Relaxed crystal structures

Cu3O2(BO3) (P21/c), relaxed in r2SCAN+U:
{"group": "P2_1/c", "cell": {"a": 3.261, "b": 9.302, "c": 11.896, "beta": 93.54}, "sites": [["Cu", "2a", 0, 0, 0], ["Cu", "2d", 0.5, 0, 0.5], ["Cu", "4e", 0.0888, 0.0223, 0.2765], ["Cu", "4e", 0.4123, 0.73, 0.6227], ["B", "4e", 0.37, 0.7369, 0.3695], ["O", "4e", 0.0167, 0.5836, 0.6434], ["O", "4e", 0.194, 0.1269, 0.4141], ["O", "4e", 0.3235, 0.6727, 0.2663], ["O", "4e", 0.3471, 0.6577, 0.4659], ["O", "4e", 0.456, 0.6173, 0.8717]]}

Cu5FeIn6O13 (P-6m2), relaxed in r2SCAN+U:
{"group": "P-6m2", "cell": {"a": 3.311, "c": 35.157}, "sites": [["Fe", "1a", 0, 0, 0], ["O", "1c", "1/3", "2/3", 0], ["O", "2g", 0, 0, 0.0574], ["In", "2h", "1/3", "2/3", 0.0876], ["O", "2i", "2/3", "1/3", 0.1176], ["Cu", "2i", "2/3", "1/3", 0.1701], ["O", "2i", "2/3", "1/3", 0.2225], ["In", "2g", 0, 0, 0.2526], ["O", "2h", "1/3", "2/3", 0.2826], ["Cu", "2h", "1/3", "2/3", 0.335], ["O", "2h", "1/3", "2/3", 0.3875], ["In", "2i", "2/3", "1/3", 0.4175], ["O", "2g", 0, 0, 0.4475], ["Cu", "1b", 0, 0, 0.5]]}

Cu5FeSc6O13 (P-6m2), relaxed in r2SCAN+U:
{"group": "P-6m2", "cell": {"a": 3.236, "c": 34.517}, "sites": [["Fe", "1a", 0, 0, 0], ["O", "1c", "1/3", "2/3", 0], ["O", "2g", 0, 0, 0.0585], ["Sc", "2h", "1/3", "2/3", 0.0879], ["O", "2i", "2/3", "1/3", 0.1171], ["Cu", "2i", "2/3", "1/3", 0.1704], ["O", "2i", "2/3", "1/3", 0.2236], ["Sc", "2g", 0, 0, 0.2528], ["O", "2h", "1/3", "2/3", 0.282], ["Cu", "2h", "1/3", "2/3", 0.3352], ["O", "2h", "1/3", "2/3", 0.3884], ["Sc", "2i", "2/3", "1/3", 0.4176], ["O", "2g", 0, 0, 0.4468], ["Cu", "1b", 0, 0, 0.5]]}

Cu5FeGa6O13 (P-6m2), relaxed in r2SCAN+U:
{"group": "P-6m2", "cell": {"a": 3.03, "c": 34.626}, "sites": [["Cu", "1a", 0, 0, 0], ["Cu", "2h", "1/3", "2/3", 0.1644], ["Cu", "2i", "2/3", "1/3", 0.3287], ["Fe", "1b", 0, 0, 0.5], ["Ga", "2g", 0, 0, 0.2465], ["Ga", "2h", "1/3", "2/3", 0.4109], ["Ga", "2i", "2/3", "1/3", 0.0822], ["O", "1d", "1/3", "2/3", 0.5], ["O", "2g", 0, 0, 0.0537], ["O", "2g", 0, 0, 0.4397], ["O", "2h", "1/3", "2/3", 0.1106], ["O", "2h", "1/3", "2/3", 0.2181], ["O", "2i", "2/3", "1/3", 0.275], ["O", "2i", "2/3", "1/3", 0.3824]]}

Cu5FeSc4Ga2O13 (P-6m2), relaxed in r2SCAN+U:
{"group": "P-6m2", "cell": {"a": 3.167, "c": 34.624}, "sites": [["Fe", "1a", 0, 0, 0], ["O", "1c", "1/3", "2/3", 0], ["O", "2g", 0, 0, 0.0595], ["Ga", "2h", "1/3", "2/3", 0.087], ["O", "2i", "2/3", "1/3", 0.1141], ["Cu", "2i", "2/3", "1/3", 0.1677], ["O", "2i", "2/3", "1/3", 0.2208], ["Sc", "2g", 0, 0, 0.2507], ["O", "2h", "1/3", "2/3", 0.2807], ["Cu", "2h", "1/3", "2/3", 0.3338], ["O", "2h", "1/3", "2/3", 0.387], ["Sc", "2i", "2/3", "1/3", 0.4169], ["O", "2g", 0, 0, 0.4469], ["Cu", "1b", 0, 0, 0.5]]}

Cu15Fe3Sc16Ti2O37N2 (P-62m), relaxed in r2SCAN+U:
{"group": "P-62m", "cell": {"a": 5.564, "c": 34.761}, "sites": [["Fe", "3f", 0.3362, 0, 0], ["O", "1a", 0, 0, 0], ["N", "2c", "1/3", "2/3", 0], ["O", "6i", 0.3086, 0, 0.0634], ["Ti", "2e", 0, 0, 0.0888], ["Sc", "4h", "1/3", "2/3", 0.0878], ["O", "6i", 0.678, 0, 0.1186], ["Cu", "6i", 0.6725, 0, 0.1714], ["O", "6i", 0.6667, 0, 0.2243], ["Sc", "6i", 0.3334, 0, 0.2536], ["O", "2e", 0, 0, 0.2828], ["O", "4h", "1/3", "2/3", 0.2828], ["Cu", "2e", 0, 0, 0.3357], ["Cu", "4h", "1/3", "2/3", 0.3357], ["O", "2e", 0, 0, 0.3886], ["O", "4h", "1/3", "2/3", 0.3886], ["Sc", "6i", 0.6667, 0, 0.4179], ["O", "6i", 0.3333, 0, 0.4471], ["Cu", "3g", 0.3333, 0, 0.5]]}

Cu15Fe3Sc16AlTiO38N (P3), relaxed in r2SCAN+U:
{"group": "P3", "cell": {"a": 5.556, "c": 34.469}, "sites": [["Fe", "3d", 0.3245, -0.0015, -0.0018], ["N", "1a", 0, 0, 1.0121], ["O", "1b", "1/3", "2/3", 0.0016], ["O", "1c", "2/3", "1/3", 0.9931], ["O", "3d", 0.3449, 0.0102, 0.0602], ["Ti", "1a", 0, 0, 0.0754], ["Sc", "1b", "1/3", "2/3", 0.0889], ["Sc", "1c", "2/3", "1/3", 0.093], ["O", "3d", 0.6907, -0.0069, 0.1152], ["Cu", "3d", 0.6941, -0.0061, 0.1684], ["O", "3d", 0.6679, -0.0003, 0.2216], ["Sc", "3d", 0.3336, 0, 0.2513], ["O", "1a", 0, 0, 0.2809], ["O", "1b", "1/3", "2/3", 0.2808], ["O", "1c", "2/3", "1/3", 0.2808], ["Cu", "1a", 0, 0, 0.3342], ["Cu", "1b", "1/3", "2/3", 0.3342], ["Cu", "1c", "2/3", "1/3", 0.3341], ["O", "1a", 0, 0, 0.3875], ["O", "1b", "1/3", "2/3", 0.3874], ["O", "1c", "2/3", "1/3", 0.3874], ["Sc", "3d", 0.6667, 0, 0.4171], ["O", "3d", 0.3334, 0, 0.4466], ["Cu", "3d", 0.3333, 0, 0.5], ["O", "3d", 0.3333, 0, 0.5533], ["Sc", "3d", 0.6667, 0, 0.5829], ["O", "1a", 0, 0, 0.6124], ["O", "1b", "1/3", "2/3", 0.6124], ["O", "1c", "2/3", "1/3", 0.6124], ["Cu", "1a", 0, 0, 0.6658], ["Cu", "1b", "1/3", "2/3", 0.6658], ["Cu", "1c", "2/3", "1/3", 0.6658], ["O", "1a", 0, 0, 0.7191], ["O", "1b", "1/3", "2/3", 0.7191], ["O", "1c", "2/3", "1/3", 0.7191], ["Sc", "3d", 0.3334, -0.0001, 0.7487], ["O", "3d", 0.667, 0.0005, 0.7782], ["Cu", "3d", 0.6824, 0.0098, 0.8316], ["O", "3d", 0.6939, 0.0094, 0.8849], ["Al", "1a", 0, 0, 0.9118], ["Sc", "1b", "1/3", "2/3", 0.9097], ["Sc", "1c", "2/3", "1/3", 0.9173], ["O", "3d", 0.2965, 0.987, 0.9404]]}

Cu15Fe3Sc16AlSnO38N (P3), relaxed in r2SCAN+U:
{"group": "P3", "cell": {"a": 5.572, "c": 34.56}, "sites": [["Fe", "3d", 0.3244, -0.0012, -0.0032], ["N", "1a", 0, 0, 1.0104], ["O", "1b", "1/3", "2/3", -0.0013], ["O", "1c", "2/3", "1/3", 0.9929], ["O", "3d", 0.3593, 0.0067, 0.0601], ["Sn", "1a", 0, 0, 0.0782], ["Sc", "1b", "1/3", "2/3", 0.0893], ["Sc", "1c", "2/3", "1/3", 0.0925], ["O", "3d", 0.6889, -0.0048, 0.1171], ["Cu", "3d", 0.6938, -0.004, 0.1704], ["O", "3d", 0.6678, -0.0002, 0.2234], ["Sc", "3d", 0.3335, 0, 0.2529], ["O", "1a", 0, 0, 0.2822], ["O", "1b", "1/3", "2/3", 0.2822], ["O", "1c", "2/3", "1/3", 0.2821], ["Cu", "1a", 0, 0, 0.3354], ["Cu", "1b", "1/3", "2/3", 0.3354], ["Cu", "1c", "2/3", "1/3", 0.3354], ["O", "1a", 0, 0, 0.3885], ["O", "1b", "1/3", "2/3", 0.3885], ["O", "1c", "2/3", "1/3", 0.3885], ["Sc", "3d", 0.6667, 0, 0.4181], ["O", "3d", 0.3334, 0, 0.4473], ["Cu", "3d", 0.3333, 0, 0.5005], ["O", "3d", 0.3333, 0, 0.5536], ["Sc", "3d", 0.6667, 0, 0.5832], ["O", "1a", 0, 0, 0.6124], ["O", "1b", "1/3", "2/3", 0.6124], ["O", "1c", "2/3", "1/3", 0.6124], ["Cu", "1a", 0, 0, 0.6657], ["Cu", "1b", "1/3", "2/3", 0.6657], ["Cu", "1c", "2/3", "1/3", 0.6657], ["O", "1a", 0, 0, 0.7188], ["O", "1b", "1/3", "2/3", 0.7188], ["O", "1c", "2/3", "1/3", 0.7188], ["Sc", "3d", 0.3334, 0, 0.7483], ["O", "3d", 0.667, 0.0004, 0.7776], ["Cu", "3d", 0.6811, 0.007, 0.8308], ["O", "3d", 0.6924, 0.0066, 0.884], ["Al", "1a", 0, 0, 0.9108], ["Sc", "1b", "1/3", "2/3", 0.9096], ["Sc", "1c", "2/3", "1/3", 0.9152], ["O", "3d", 0.2986, 0.9909, 0.9392]]}

Cu10Fe2Sc11ZrO25N (Pm), relaxed in r2SCAN+U:
{"group": "Pm", "cell": {"a": 5.604, "b": 3.245, "c": 34.561, "beta": 90.04}, "sites": [["Fe", "1a", 0.3287, 0, 1], ["Fe", "1b", 0.8396, 0.5, -0.0021], ["N", "1a", 0.0061, 0, 0.012], ["O", "1b", 0.5052, 0.5, 0.9991], ["O", "1a", 0.3574, 0, 0.0643], ["O", "1b", 0.8021, 0.5, 0.0623], ["Zr", "1a", 0.0013, 0, 0.0789], ["Sc", "1b", 0.5004, 0.5, 0.0962], ["O", "1a", 0.6881, 0, 0.1207], ["O", "1b", 0.1459, 0.5, 0.1164], ["Cu", "1a", 0.7, 0, 0.1733], ["Cu", "1b", 0.1307, 0.5, 0.1703], ["O", "1a", 0.6691, 0, 0.2259], ["O", "1b", 0.1606, 0.5, 0.2237], ["Sc", "1a", 0.3309, 0, 0.2528], ["Sc", "1b", 0.832, 0.5, 0.2553], ["O", "1a", 0.003, 0, 0.2834], ["O", "1b", 0.4937, 0.5, 0.2827], ["Cu", "1a", 0.007, 0, 0.3365], ["Cu", "1b", 0.4906, 0.5, 0.3359], ["O", "1a", 0, 0, 0.3895], ["O", "1b", 0.4981, 0.5, 0.3891], ["Sc", "1a", 0.6656, 0, 0.4183], ["Sc", "1b", 0.1659, 0.5, 0.4188], ["O", "1a", 0.3333, 0, 0.4476], ["O", "1b", 0.8315, 0.5, 0.4474], ["Cu", "1a", 0.3336, 0, 0.5008], ["Cu", "1b", 0.8319, 0.5, 0.5006], ["O", "1a", 0.3327, 0, 0.5538], ["O", "1b", 0.8333, 0.5, 0.5537], ["Sc", "1a", 0.6666, 0, 0.5829], ["Sc", "1b", 0.1665, 0.5, 0.5831], ["O", "1a", -0.0002, 0, 0.6121], ["O", "1b", 0.5005, 0.5, 0.612], ["Cu", "1a", -0.0026, 0, 0.6653], ["Cu", "1b", 0.5034, 0.5, 0.6651], ["O", "1a", -0.001, 0, 0.7184], ["O", "1b", 0.5023, 0.5, 0.7182], ["Sc", "1a", 0.3345, 0, 0.7471], ["Sc", "1b", 0.834, 0.5, 0.748], ["O", "1a", 0.6663, 0, 0.7769], ["O", "1b", 0.1694, 0.5, 0.7762], ["Cu", "1a", 0.6569, 0, 0.8303], ["Cu", "1b", 0.179, 0.5, 0.8292], ["O", "1a", 0.6622, 0, 0.8835], ["O", "1b", 0.1734, 0.5, 0.8821], ["Sc", "1a", 0.0025, 0, 0.9097], ["Sc", "1b", 0.4998, 0.5, 0.9143], ["O", "1a", 0.3249, 0, 0.9414], ["O", "1b", 0.8442, 0.5, 0.9409]]}

Cu5CoSc6O13 (Amm2), relaxed in r2SCAN+U:
{"group": "Amm2", "cell": {"a": 34.5, "b": 3.226, "c": 5.594}, "sites": [["Cu", "2a", 0, 0, 0], ["Cu", "4c", 0.1651, 0, 0.3334], ["Cu", "4c", 0.3303, 0, 0.6666], ["Co", "2b", 0.5, 0, 0.0204], ["Sc", "4c", 0.0826, 0, 0.6667], ["Sc", "4c", 0.2477, 0, 0], ["Sc", "4c", 0.4129, 0, 0.3332], ["O", "2b", 0.5, 0, 0.3361], ["O", "4c", 0.0532, 0, 1], ["O", "4c", 0.1119, 0, 0.3334], ["O", "4c", 0.2184, 0, 0.3333], ["O", "4c", 0.277, 0, 0.6668], ["O", "4c", 0.3835, 0, 0.6663], ["O", "4c", 0.4422, 0, 0.9993]]}

Cu15Fe3Sc15GaAlTiO38N (P3), relaxed in r2SCAN+U:
{"group": "P3", "cell": {"a": 5.537, "c": 34.47}, "sites": [["Fe", "3d", 0.3274, 0.0023, 0.9978], ["N", "1a", 0, 0, 0.011], ["O", "1b", "1/3", "2/3", 0.9901], ["O", "1c", "2/3", "1/3", 1.005], ["O", "3d", 0.3287, 0.9805, 0.0596], ["Ti", "1a", 0, 0, 0.0753], ["Sc", "1b", "1/3", "2/3", 0.0941], ["Sc", "1c", "2/3", "1/3", 0.0857], ["O", "3d", 0.7006, 0.0133, 0.1146], ["Cu", "3d", 0.702, 0.0121, 0.1678], ["O", "3d", 0.6682, 0.0006, 0.221], ["Sc", "3d", 0.3335, -0.0001, 0.2509], ["O", "1a", 0, 0, 0.2805], ["O", "1b", "1/3", "2/3", 0.2804], ["O", "1c", "2/3", "1/3", 0.2805], ["Cu", "1a", 0, 0, 0.3339], ["Cu", "1b", "1/3", "2/3", 0.3338], ["Cu", "1c", "2/3", "1/3", 0.3338], ["O", "1a", 0, 0, 0.3872], ["O", "1b", "1/3", "2/3", 0.3871], ["O", "1c", "2/3", "1/3", 0.3871], ["Sc", "3d", 0.6667, 0, 0.417], ["O", "3d", 0.3333, 0, 0.4466], ["Cu", "3d", 0.3333, 0, 0.5], ["O", "3d", 0.3333, 0, 0.5532], ["Sc", "3d", 0.6667, 0, 0.5831], ["O", "1a", 0, 0, 0.6127], ["O", "1b", "1/3", "2/3", 0.6127], ["O", "1c", "2/3", "1/3", 0.6127], ["Cu", "1a", 0, 0, 0.6661], ["Cu", "1b", "1/3", "2/3", 0.6661], ["Cu", "1c", "2/3", "1/3", 0.6661], ["O", "1a", 0, 0, 0.7194], ["O", "1b", "1/3", "2/3", 0.7193], ["O", "1c", "2/3", "1/3", 0.7194], ["Sc", "3d", 0.3334, 0, 0.7492], ["O", "3d", 0.6663, -0.0005, 0.7788], ["Cu", "3d", 0.6694, -0.0036, 0.8322], ["O", "3d", 0.6825, 0.0054, 0.8857], ["Al", "1a", 0, 0, 0.9116], ["Sc", "1b", "1/3", "2/3", 0.9177], ["Ga", "1c", "2/3", "1/3", 0.9109], ["O", "3d", 0.3225, 0.028, 0.9401]]}

Cu15Fe3Sc16AlTiO38N (Cm), relaxed in r2SCAN+U:
{"group": "Cm", "cell": {"a": 5.566, "b": 9.624, "c": 34.455, "beta": 90.01}, "sites": [["Cu", "2a", 0, 0, 0], ["Cu", "2a", 0.0005, 0, 0.3316], ["Cu", "2a", 0.3041, 0, 0.8344], ["Cu", "2a", 0.3323, 0, 0.4974], ["Cu", "2a", 0.6667, 0, 0.1658], ["Cu", "4b", 0.0004, 0.3333, 0.3316], ["Cu", "4b", 0.1668, 0.1667, 0.1658], ["Cu", "4b", 0.3349, 0.3357, 0.4974], ["Cu", "4b", 0.347, 0.3494, 0.8342], ["Cu", "4b", 0.4999, 0.1668, 1], ["Fe", "2a", 0.0002, 0, 0.5784], ["Fe", "4b", 0.1633, 0.1641, 0.6659], ["Sc", "2a", 0.3334, 0, 0.0829], ["Sc", "2a", 0.3336, 0, 0.2487], ["Sc", "2a", 0.6665, 0, 0.9172], ["Sc", "2a", 0.6672, 0, 0.4145], ["Sc", "4b", 0.0013, 0.3337, 0.5805], ["Sc", "4b", 0.1672, 0.1667, 0.4145], ["Sc", "4b", 0.1666, 0.1668, 0.9171], ["Sc", "4b", 0.3334, 0.3333, 0.0829], ["Sc", "4b", 0.3336, 0.3333, 0.2487], ["Sc", "4b", 0.4977, 0.1661, 0.7569], ["Al", "2a", 0.6682, 0, 0.665], ["Ti", "2a", 0.9943, 0, 0.7407], ["O", "2a", 0.0001, 0, 0.0533], ["O", "2a", 0.0004, 0, 0.2782], ["O", "2a", 0.0005, 0, 0.3849], ["O", "2a", 0.3072, 0, 0.7813], ["O", "2a", 0.3301, 0, 0.5507], ["O", "2a", 0.332, 0, 0.8876], ["O", "2a", 0.334, 0, 0.444], ["O", "2a", 0.657, 0, 0.725], ["O", "2a", 0.6666, 0, 0.1124], ["O", "2a", 0.6668, 0, 0.2191], ["O", "2a", 0.683, 0, 0.6102], ["O", "2a", 0.9999, 0, 0.9467], ["O", "4b", 0.0001, 0.3333, 0.0533], ["O", "4b", 0.0004, 0.3333, 0.2782], ["O", "4b", 0.0004, 0.3333, 0.3849], ["O", "4b", 0.0057, 0.3408, 0.666], ["O", "4b", 0.1597, 0.1598, 0.6081], ["O", "4b", 0.1667, 0.1667, 0.1124], ["O", "4b", 0.1668, 0.1667, 0.2191], ["O", "4b", 0.167, 0.1691, 0.7265], ["O", "4b", 0.334, 0.3334, 0.444], ["O", "4b", 0.3339, 0.3341, 0.8874], ["O", "4b", 0.3359, 0.3371, 0.5507], ["O", "4b", 0.3438, 0.3477, 0.7808], ["O", "4b", 0.4998, 0.1668, 0.9466], ["N", "2a", 0.9913, 0, 0.677]]}
